Relaxed structures from a DFT study of the reaction H2Se(g) → SeH* + H* (dissociative adsorption) at the two atoms of one dimer (bare Ge and bare Ge) on otherwise H-covered Ge(001)-2×1

They can include metastable forms and reference structures, such as a clean host or a free molecule. Learned potentials proposed many of the starting structures, and made any amorphous part.

A slab (Ge112H48Se), relaxed in r2SCAN+rVV10 with the first 64 atoms held:
161
Lattice="16.001 0 0 0 16.001 0 0 0 25" pbc="T T F"
H 2 0.829 6
H 6 0.829 6
H 10.001 0.829 6
H 14.001 0.829 6
H 2 3.171 6
H 6 3.171 6
H 10.001 3.171 6
H 14.001 3.171 6
H 2 4.829 6
H 6 4.829 6
H 10.001 4.829 6
H 14.001 4.829 6
H 2 7.171 6
H 6 7.171 6
H 10.001 7.171 6
H 14.001 7.171 6
H 2 8.83 6
H 6 8.83 6
H 10.001 8.83 6
H 14.001 8.83 6
H 2 11.172 6
H 6 11.172 6
H 10.001 11.172 6
H 14.001 11.172 6
H 2 12.83 6
H 6 12.83 6
H 10.001 12.83 6
H 14.001 12.83 6
H 2 15.172 6
H 6 15.172 6
H 10.001 15.172 6
H 14.001 15.172 6
Ge 2 2 7
Ge 6 2 7
Ge 10.001 2 7
Ge 14.001 2 7
Ge 2 6 7
Ge 6 6 7
Ge 10.001 6 7
Ge 14.001 6 7
Ge 2 10.001 7
Ge 6 10.001 7
Ge 10.001 10.001 7
Ge 14.001 10.001 7
Ge 2 14.001 7
Ge 6 14.001 7
Ge 10.001 14.001 7
Ge 14.001 14.001 7
Ge 0 2 8.414
Ge 4 2 8.414
Ge 8.001 2 8.414
Ge 12.001 2 8.414
Ge 0 6 8.414
Ge 4 6 8.414
Ge 8.001 6 8.414
Ge 12.001 6 8.414
Ge 0 10.001 8.414
Ge 4 10.001 8.414
Ge 8.001 10.001 8.414
Ge 12.001 10.001 8.414
Ge 0 14.001 8.414
Ge 4 14.001 8.414
Ge 8.001 14.001 8.414
Ge 12.001 14.001 8.414
Ge 4.032 0 9.824
Ge 7.972 0 9.823
Ge 12.034 0 9.823
Ge 15.969 0 9.822
Ge 4.027 3.999 9.821
Ge 7.974 4.001 9.824
Ge 12.033 4.001 9.824
Ge 15.962 4.002 9.825
Ge 4.026 8 9.819
Ge 7.975 8 9.819
Ge 12.039 8 9.823
Ge 15.963 8.001 9.823
Ge 4.027 12.002 9.819
Ge 7.974 12 9.823
Ge 12.038 12.002 9.822
Ge 15.964 12 9.825
Ge 2 0 11.149
Ge 1.996 4 11.148
Ge 1.996 8 11.146
Ge 10.005 7.999 11.144
Ge 1.997 12.001 11.148
Ge 10.008 12.004 11.149
Ge 10.003 0.001 11.151
Ge 10.004 4.002 11.156
Ge 6.003 0.001 11.32
Ge 14.003 0 11.321
Ge 5.999 3.992 11.312
Ge 13.996 4.011 11.332
Ge 6 7.999 11.305
Ge 14.004 8 11.331
Ge 5.999 12.01 11.309
Ge 13.998 11.99 11.331
Ge 1.998 2 12.512
Ge 10.006 2 12.515
Ge 1.992 6.001 12.51
Ge 10.039 6.008 12.522
Ge 1.994 10 12.51
Ge 10.049 9.996 12.508
Ge 1.999 14 12.512
Ge 10.007 14.001 12.515
Ge 6.003 2 12.785
Ge 13.997 2.001 12.78
Ge 5.989 5.999 12.763
Ge 13.968 6.008 12.806
Ge 5.988 10.001 12.755
Ge 13.972 9.994 12.804
Ge 6.002 14.001 12.783
Ge 13.999 13.999 12.78
Ge 8.11 5.968 14.043
Ge 8.117 10.033 14.014
Ge 0.115 2 14.07
Ge 3.882 1.998 14.069
Ge 8.123 1.999 14.073
Ge 11.886 2.01 14.077
Ge 0.107 6.001 14.068
Ge 3.88 5.993 14.063
Ge 11.872 6.123 14.145
Ge 11.875 9.878 14.139
Ge 0.11 10 14.068
Ge 3.883 10.005 14.063
Ge 0.116 14 14.071
Ge 3.883 14.002 14.07
Ge 8.121 14.003 14.073
Ge 11.887 13.992 14.077
Ge 8.979 8.008 15.102
Ge 0.751 0 15.331
Ge 3.246 0 15.332
Ge 8.761 0 15.336
Ge 11.258 0 15.332
Ge 0.748 4.003 15.33
Ge 3.244 3.997 15.33
Ge 8.786 3.996 15.328
Ge 11.283 4.039 15.313
Ge 0.748 8 15.331
Ge 3.247 7.999 15.316
Ge 0.751 11.997 15.331
Ge 3.247 12.002 15.329
Ge 8.788 11.996 15.314
Ge 11.287 11.96 15.308
Ge 11.453 8.004 15.782
H 0.219 -0.001 16.775
H 3.784 0 16.774
H 8.222 -0.001 16.778
H 11.785 0 16.779
H 0.22 4 16.775
H 3.785 4.005 16.772
H 8.223 4.021 16.764
H 11.771 3.991 16.773
H 0.235 8 16.782
H 3.801 8.002 16.761
H 6.321 8.171 16.848
H 0.224 11.999 16.776
H 3.794 11.99 16.769
H 8.222 11.952 16.753
H 11.768 12.006 16.771
Se 7.672 8.039 17.423
H 7.781 9.5 17.571

A slab (Ge112H48Se), relaxed in r2SCAN+rVV10 with the first 64 atoms held:
161
Lattice="16.001 0 0 0 16.001 0 0 0 25" pbc="T T F"
H 2 0.829 6
H 6 0.829 6
H 10.001 0.829 6
H 14.001 0.829 6
H 2 3.171 6
H 6 3.171 6
H 10.001 3.171 6
H 14.001 3.171 6
H 2 4.829 6
H 6 4.829 6
H 10.001 4.829 6
H 14.001 4.829 6
H 2 7.171 6
H 6 7.171 6
H 10.001 7.171 6
H 14.001 7.171 6
H 2 8.83 6
H 6 8.83 6
H 10.001 8.83 6
H 14.001 8.83 6
H 2 11.172 6
H 6 11.172 6
H 10.001 11.172 6
H 14.001 11.172 6
H 2 12.83 6
H 6 12.83 6
H 10.001 12.83 6
H 14.001 12.83 6
H 2 15.172 6
H 6 15.172 6
H 10.001 15.172 6
H 14.001 15.172 6
Ge 2 2 7
Ge 6 2 7
Ge 10.001 2 7
Ge 14.001 2 7
Ge 2 6 7
Ge 6 6 7
Ge 10.001 6 7
Ge 14.001 6 7
Ge 2 10.001 7
Ge 6 10.001 7
Ge 10.001 10.001 7
Ge 14.001 10.001 7
Ge 2 14.001 7
Ge 6 14.001 7
Ge 10.001 14.001 7
Ge 14.001 14.001 7
Ge 0 2 8.414
Ge 4 2 8.414
Ge 8.001 2 8.414
Ge 12.001 2 8.414
Ge 0 6 8.414
Ge 4 6 8.414
Ge 8.001 6 8.414
Ge 12.001 6 8.414
Ge 0 10.001 8.414
Ge 4 10.001 8.414
Ge 8.001 10.001 8.414
Ge 12.001 10.001 8.414
Ge 0 14.001 8.414
Ge 4 14.001 8.414
Ge 8.001 14.001 8.414
Ge 12.001 14.001 8.414
Ge 4.033 0 9.824
Ge 7.972 0 9.824
Ge 12.033 0 9.823
Ge 15.969 0 9.822
Ge 4.027 3.999 9.82
Ge 7.973 4.001 9.823
Ge 12.035 3.999 9.822
Ge 15.964 4.001 9.823
Ge 4.027 8.001 9.82
Ge 7.974 8.001 9.819
Ge 12.038 8.001 9.823
Ge 15.964 8.001 9.821
Ge 4.028 12.001 9.821
Ge 7.973 12 9.825
Ge 12.032 12 9.825
Ge 15.964 12 9.824
Ge 2 -0.001 11.148
Ge 1.996 3.999 11.146
Ge 1.996 8.001 11.145
Ge 10.003 8.004 11.145
Ge 1.997 12 11.148
Ge 10.003 0.001 11.153
Ge 10.006 4 11.152
Ge 10.003 11.998 11.158
Ge 6.003 -0.001 11.322
Ge 14.002 0 11.32
Ge 5.998 3.993 11.311
Ge 13.998 4.008 11.328
Ge 6 8.003 11.307
Ge 14.004 8.001 11.328
Ge 5.999 12.006 11.315
Ge 13.998 11.992 11.328
Ge 1.998 1.999 12.511
Ge 10.007 2.002 12.518
Ge 1.99 6 12.506
Ge 10.042 6.007 12.511
Ge 1.994 10 12.511
Ge 10.036 9.992 12.526
Ge 1.999 14 12.512
Ge 10.007 14.001 12.516
Ge 6 2.001 12.784
Ge 13.998 2.001 12.78
Ge 5.983 6.001 12.759
Ge 13.974 6.005 12.796
Ge 5.989 10 12.77
Ge 13.974 9.997 12.798
Ge 6.002 14 12.786
Ge 13.999 14 12.779
Ge 8.11 5.974 14.026
Ge 0.115 2 14.07
Ge 3.88 1.999 14.07
Ge 8.119 1.999 14.075
Ge 11.888 2.01 14.082
Ge 0.107 6.001 14.064
Ge 3.874 5.997 14.06
Ge 11.88 6.122 14.129
Ge 11.882 9.883 14.135
Ge 0.108 9.999 14.065
Ge 3.878 10.001 14.069
Ge 8.107 10.033 14.056
Ge 0.116 14 14.07
Ge 3.882 14 14.071
Ge 8.123 14.004 14.074
Ge 11.888 13.993 14.077
Ge 8.996 7.998 15.105
Ge 0.751 0 15.33
Ge 3.246 -0.001 15.332
Ge 8.761 0.001 15.338
Ge 11.258 0 15.335
Ge 0.748 4.004 15.327
Ge 3.244 4 15.326
Ge 8.791 4.007 15.314
Ge 11.288 4.047 15.309
Ge 0.746 7.999 15.328
Ge 3.243 7.997 15.323
Ge 0.748 11.997 15.329
Ge 3.244 12.001 15.331
Ge 8.79 12.008 15.33
Ge 11.288 11.962 15.31
Ge 11.468 7.999 15.758
H 0.218 0 16.774
H 3.783 0.002 16.774
H 8.222 -0.001 16.78
H 11.784 -0.001 16.781
H 0.22 4.002 16.772
H 3.783 4.006 16.769
H 8.237 4.049 16.76
H 11.755 4.018 16.778
H 0.221 7.997 16.774
H 3.792 7.99 16.764
H 0.218 11.998 16.774
H 3.784 11.996 16.773
H 8.233 11.984 16.769
H 11.778 12.007 16.771
Se 7.799 7.841 17.484
H 8.068 6.394 17.574
H 9.037 8.142 18.22

A slab (Ge112H48Se), relaxed in r2SCAN+rVV10 with the first 64 atoms held:
161
Lattice="16.001 0 0 0 16.001 0 0 0 25" pbc="T T F"
H 2 0.829 6
H 6 0.829 6
H 10.001 0.829 6
H 14.001 0.829 6
H 2 3.171 6
H 6 3.171 6
H 10.001 3.171 6
H 14.001 3.171 6
H 2 4.829 6
H 6 4.829 6
H 10.001 4.829 6
H 14.001 4.829 6
H 2 7.171 6
H 6 7.171 6
H 10.001 7.171 6
H 14.001 7.171 6
H 2 8.83 6
H 6 8.83 6
H 10.001 8.83 6
H 14.001 8.83 6
H 2 11.172 6
H 6 11.172 6
H 10.001 11.172 6
H 14.001 11.172 6
H 2 12.83 6
H 6 12.83 6
H 10.001 12.83 6
H 14.001 12.83 6
H 2 15.172 6
H 6 15.172 6
H 10.001 15.172 6
H 14.001 15.172 6
Ge 2 2 7
Ge 6 2 7
Ge 10.001 2 7
Ge 14.001 2 7
Ge 2 6 7
Ge 6 6 7
Ge 10.001 6 7
Ge 14.001 6 7
Ge 2 10.001 7
Ge 6 10.001 7
Ge 10.001 10.001 7
Ge 14.001 10.001 7
Ge 2 14.001 7
Ge 6 14.001 7
Ge 10.001 14.001 7
Ge 14.001 14.001 7
Ge 0 2 8.414
Ge 4 2 8.414
Ge 8.001 2 8.414
Ge 12.001 2 8.414
Ge 0 6 8.414
Ge 4 6 8.414
Ge 8.001 6 8.414
Ge 12.001 6 8.414
Ge 0 10.001 8.414
Ge 4 10.001 8.414
Ge 8.001 10.001 8.414
Ge 12.001 10.001 8.414
Ge 0 14.001 8.414
Ge 4 14.001 8.414
Ge 8.001 14.001 8.414
Ge 12.001 14.001 8.414
Ge 4.032 0 9.824
Ge 7.972 0 9.823
Ge 12.033 0 9.823
Ge 15.969 0 9.821
Ge 4.027 3.999 9.819
Ge 7.974 4.001 9.823
Ge 12.037 3.999 9.821
Ge 15.963 4.002 9.825
Ge 4.027 8.001 9.819
Ge 7.975 8.001 9.819
Ge 12.039 8.001 9.823
Ge 15.963 8.001 9.823
Ge 4.027 12.001 9.821
Ge 7.974 12 9.825
Ge 12.033 12 9.825
Ge 15.962 11.999 9.825
Ge 1.999 0 11.148
Ge 1.997 4 11.148
Ge 10.008 3.997 11.149
Ge 1.996 8.001 11.146
Ge 10.005 8.003 11.145
Ge 1.996 12.001 11.148
Ge 10.002 0 11.151
Ge 10.004 11.998 11.158
Ge 6.003 0 11.321
Ge 14.002 0 11.32
Ge 5.998 3.992 11.31
Ge 13.997 4.011 11.331
Ge 6 8.003 11.305
Ge 14.003 8.001 11.331
Ge 5.999 12.009 11.313
Ge 13.996 11.99 11.332
Ge 1.998 2 12.511
Ge 10.006 2 12.515
Ge 1.994 6.001 12.51
Ge 10.048 6.004 12.506
Ge 1.992 10 12.511
Ge 10.038 9.992 12.525
Ge 1.998 14.001 12.512
Ge 10.006 14.001 12.515
Ge 6.002 2.001 12.783
Ge 13.998 2.001 12.78
Ge 5.988 6 12.756
Ge 13.971 6.008 12.804
Ge 5.99 10.002 12.763
Ge 13.968 9.994 12.806
Ge 6.003 14.001 12.785
Ge 13.997 14 12.78
Ge 8.118 5.972 14.015
Ge 8.108 10.035 14.047
Ge 0.115 2.001 14.07
Ge 3.882 1.998 14.069
Ge 8.12 2 14.074
Ge 11.886 2.01 14.077
Ge 0.109 6.002 14.067
Ge 3.883 5.996 14.064
Ge 11.874 6.125 14.139
Ge 11.873 9.879 14.146
Ge 0.108 10 14.068
Ge 3.881 10.007 14.064
Ge 0.115 14.001 14.07
Ge 3.882 14.002 14.069
Ge 8.122 14.004 14.073
Ge 11.886 13.992 14.078
Ge 8.98 7.995 15.103
Ge 0.751 0 15.331
Ge 3.246 0 15.332
Ge 8.761 0.001 15.337
Ge 11.257 0.001 15.333
Ge 0.75 4.004 15.329
Ge 3.245 3.998 15.329
Ge 8.787 4.008 15.314
Ge 11.286 4.042 15.308
Ge 0.748 8.001 15.332
Ge 3.247 8.001 15.317
Ge 0.749 11.998 15.33
Ge 3.244 12.003 15.33
Ge 8.785 12.008 15.329
Ge 11.283 11.963 15.313
Ge 11.453 7.998 15.783
H 0.219 0 16.775
H 3.784 0.002 16.774
H 8.221 0 16.778
H 11.784 0.002 16.779
H 0.223 4.001 16.775
H 3.787 4.007 16.77
H 11.766 3.998 16.772
H 8.222 4.052 16.754
H 0.234 7.999 16.782
H 3.803 8 16.761
H 0.221 12 16.776
H 3.786 11.997 16.772
H 8.223 11.982 16.765
H 11.771 12.013 16.773
H 6.343 7.804 16.867
Se 7.695 7.939 17.439
H 7.818 6.476 17.56
